Relaxed surfaces of PtSn2 (Fm-3m)

Miller indices refer to the conventional cell with roughly a = 6.4 Å. A slab's termination, or an adsorbate's site, needn't be the most stable one. Unless it was free, the lattice is the bulk crystal's, which may come from another functional.

A (111) slab (4 Pt and 8 Sn atoms), relaxed in LDA:
12
Lattice="4.5297 0 0 -2.2649 3.9229 0 0 0 27.2248" pbc="T T F"
Sn 2.265 1.308 7.153
Pt 0 0 8.176
Sn 0 2.615 8.945
Sn 0 0 10.863
Pt 0 2.615 11.741
Sn 2.265 1.308 12.704
Sn 0 2.615 14.52
Pt 2.265 1.308 15.484
Sn 0 0 16.361
Sn 2.265 1.308 18.28
Pt 0 0 19.048
Sn 0 2.615 20.072

A (331) slab (10 Pt and 20 Sn atoms), relaxed in LDA:
30
Lattice="4.5297 0 0 2.2649 9.8723 0 0 0 28.2416" pbc="T T F"
Sn 2.265 1.569 7.252
Pt 4.53 0.099 7.792
Sn 4.53 8.362 7.814
Sn 4.53 5.275 8.447
Pt 2.265 3.684 9.04
Sn 4.53 2.205 9.385
Sn 2.265 8.813 10.122
Pt 4.53 7.295 10.515
Sn 2.265 5.732 10.763
Sn 2.265 2.61 11.56
Pt 4.53 1.045 11.914
Sn 4.53 9.366 12.313
Sn 4.53 6.231 13.021
Pt 2.265 4.689 13.357
Sn 4.53 3.12 13.76
Sn 2.265 9.87 14.482
Pt 4.53 8.301 14.884
Sn 2.265 6.759 15.22
Sn 2.265 3.624 15.929
Pt 4.53 2.073 16.327
Sn 2.265 0.507 16.681
Sn 4.53 7.258 17.479
Pt 2.265 5.695 17.727
Sn 4.53 4.177 18.12
Sn 4.53 0.912 18.857
Pt 4.53 9.306 19.202
Sn 2.265 7.715 19.795
Sn 2.265 4.628 20.428
Pt 4.53 3.019 20.45
Sn 2.265 1.549 20.989

A (110) slab (7 Pt and 14 Sn atoms), relaxed in LDA:
21
Lattice="4.5297 0 0 0 6.406 0 0 0 27.8692" pbc="T T F"
Sn 2.265 1.616 7.06
Sn 2.265 4.79 7.06
Pt 0 0 7.367
Sn 0 1.638 9.413
Sn 0 4.768 9.413
Pt 2.265 3.203 9.468
Pt 0 0 11.654
Sn 2.265 1.597 11.683
Sn 2.265 4.809 11.683
Sn 0 1.604 13.935
Pt 2.265 3.203 13.935
Sn 0 4.802 13.935
Pt 0 0 16.215
Sn 2.265 1.597 16.186
Sn 2.265 4.809 16.186
Pt 2.265 3.203 18.401
Sn 0 1.638 18.456
Sn 0 4.768 18.456
Pt 0 0 20.502
Sn 2.265 1.616 20.809
Sn 2.265 4.79 20.809

A (211) slab (10 Pt and 20 Sn atoms), relaxed in LDA:
30
Lattice="4.5297 0 0 0 11.0956 0 0 0 26.0486" pbc="T T F"
Sn 0 2.523 7.245
Sn 0 8.18 7.163
Pt 0 10.935 7.534
Sn 2.265 4.49 8.169
Sn 2.265 10.046 8.414
Pt 2.265 7.253 8.516
Sn 0 6.354 9.723
Pt 0 3.644 9.817
Sn 0 0.902 9.906
Sn 2.265 2.817 11.047
Sn 2.265 8.268 11.023
Pt 2.265 11.047 11.086
Pt 0 7.383 12.344
Sn 0 4.613 12.382
Sn 0 10.131 12.414
Sn 2.265 0.964 13.635
Pt 2.265 3.713 13.705
Sn 2.265 6.482 13.666
Pt 0 0.049 14.962
Sn 0 2.828 15.026
Sn 0 8.279 15.001
Sn 2.265 10.194 16.143
Pt 2.265 7.451 16.231
Sn 2.265 4.741 16.326
Pt 0 3.842 17.533
Sn 0 1.049 17.635
Sn 0 6.606 17.88
Pt 2.265 0.16 18.514
Sn 2.265 8.573 18.804
Sn 2.265 2.915 18.886
